Relaxed structures: GaAs0.4375P0.5625/In0.0625Al0.9375As0.0625P0.9375 on In0.0625Al0.9375P(001)

Each layer is strained to the substrate's lattice, and an alloy is one quasirandom cell.

Bulk GaAs0.4375P0.5625, strained in its (001) plane (7 As, 16 Ga and 9 P atoms), relaxed in r2SCAN+rVV10:
32
Lattice="7.764 0 0 0 7.764 0 0 0 11.1198" pbc="T T T"
Ga 3.892 3.932 0.734
Ga 3.931 7.715 0.693
Ga 7.714 7.762 0.742
Ga 7.756 3.885 0.782
P 1.957 3.898 2.11
P 5.809 3.897 2.11
P 5.807 7.749 2.109
As 1.956 7.75 2.106
Ga 5.775 1.942 3.43
Ga 1.991 1.983 3.484
Ga 1.943 5.783 3.532
Ga 5.82 5.821 3.477
P 3.905 1.948 4.853
As 7.744 1.946 4.853
P 3.903 5.817 4.853
P 7.742 5.816 4.853
Ga 3.933 3.884 6.205
Ga 7.72 7.714 6.245
Ga 3.925 7.762 6.197
Ga 7.713 3.93 6.253
As 1.956 3.898 7.621
P 5.807 3.896 7.62
As 1.955 7.748 7.622
P 5.807 7.748 7.62
Ga 5.82 1.948 8.948
Ga 1.942 1.941 9.037
Ga 5.774 5.815 8.996
Ga 1.991 5.823 9.086
As 3.907 1.95 10.437
As 7.738 1.951 10.437
P 3.907 5.814 10.437
As 7.74 5.814 10.435

A superlattice of the two layers (22 Al, 11 As, 24 Ga, 2 In and 37 P atoms), relaxed in r2SCAN:
96
Lattice="7.764 0 0 0 7.764 0 0 0 33.2117" pbc="T T T"
Ga 3.919 7.75 0.673
Ga 7.724 7.723 0.71
Ga 0.004 3.922 0.76
Ga 3.88 3.898 0.751
P 1.948 3.9 2.117
P 5.818 3.897 2.095
As 1.952 7.749 2.098
P 5.809 7.747 2.077
Ga 5.79 1.938 3.409
Ga 1.98 1.981 3.479
Ga 1.95 5.786 3.528
Ga 5.811 5.824 3.459
P 3.909 1.946 4.83
P 7.739 5.817 4.836
As 7.742 1.943 4.853
P 3.905 5.817 4.85
Ga 3.926 0.002 6.187
Ga 3.933 3.879 6.197
Ga 7.711 3.935 6.242
Ga 7.719 7.708 6.234
As 1.953 3.896 7.617
P 5.808 3.896 7.615
As 1.953 7.747 7.612
P 5.81 7.748 7.61
Ga 5.823 1.944 8.941
Ga 1.935 1.936 9.035
Ga 5.779 5.818 8.99
Ga 1.991 5.826 9.082
As 3.908 1.938 10.426
As 7.733 1.945 10.442
P 3.912 5.823 10.426
As 7.74 5.816 10.442
Ga 3.899 3.93 11.82
Ga 3.934 7.712 11.823
Ga 7.752 3.882 11.906
Ga 7.704 7.762 11.88
P 1.979 3.895 13.198
P 5.788 3.892 13.222
As 1.957 7.748 13.236
P 5.8 7.747 13.26
Ga 2.018 1.999 14.592
Ga 5.749 1.956 14.571
Ga 1.959 5.76 14.638
Ga 5.804 5.799 14.614
As 7.759 2.047 15.921
P 7.758 5.717 15.938
P 3.889 1.95 16.031
P 3.888 5.813 16.014
Al 3.891 3.895 17.395
Al 7.755 3.921 17.438
In 0.004 7.731 17.419
Al 3.881 7.751 17.381
P 1.956 3.901 18.777
P 5.808 3.901 18.793
P 2.056 7.752 18.859
P 5.712 7.752 18.856
Al 1.998 1.959 20.146
Al 5.766 1.955 20.151
Al 1.966 5.81 20.196
Al 5.799 5.815 20.2
As 0.001 1.941 21.535
P 0.001 5.826 21.54
P 3.881 1.953 21.566
P 3.881 5.815 21.579
Al 3.881 0.003 22.926
Al 0 3.922 22.946
Al 3.882 3.883 22.923
Al 0.001 7.726 22.951
P 1.958 3.888 24.285
P 5.807 3.888 24.285
P 1.948 7.76 24.305
P 5.816 7.76 24.305
Al 1.957 1.954 25.649
Al 5.807 1.955 25.65
Al 1.962 5.812 25.656
Al 5.802 5.811 25.657
P 3.881 1.938 27.046
P 0.001 2.035 26.961
P 0.001 5.732 26.964
P 3.881 5.827 27.045
In 7.763 0.004 28.434
Al 0.003 3.881 28.412
Al 3.879 3.889 28.406
Al 3.883 7.758 28.421
P 1.947 3.889 29.785
P 5.817 3.889 29.77
P 2.048 7.757 29.886
P 5.716 7.757 29.888
Al 2.004 1.964 31.172
Al 5.761 1.974 31.163
Al 1.955 5.801 31.201
Al 5.809 5.79 31.192
As 7.76 1.955 32.54
P 7.759 5.807 32.542
P 3.887 1.973 32.585
P 3.887 5.791 32.56
